Relaxed crystal structures

Bi2PtTe4 (R-3m), relaxed in r2SCAN+D4:
{"group": "R-3m", "cell": {"a": 4.178, "c": 41.837}, "sites": [["Pt", "3a", 0, 0, 0], ["Te", "6c", 0, 0, 0.1327], ["Te", "6c", 0, 0, 0.3008], ["Bi", "6c", 0, 0, 0.4219]]}
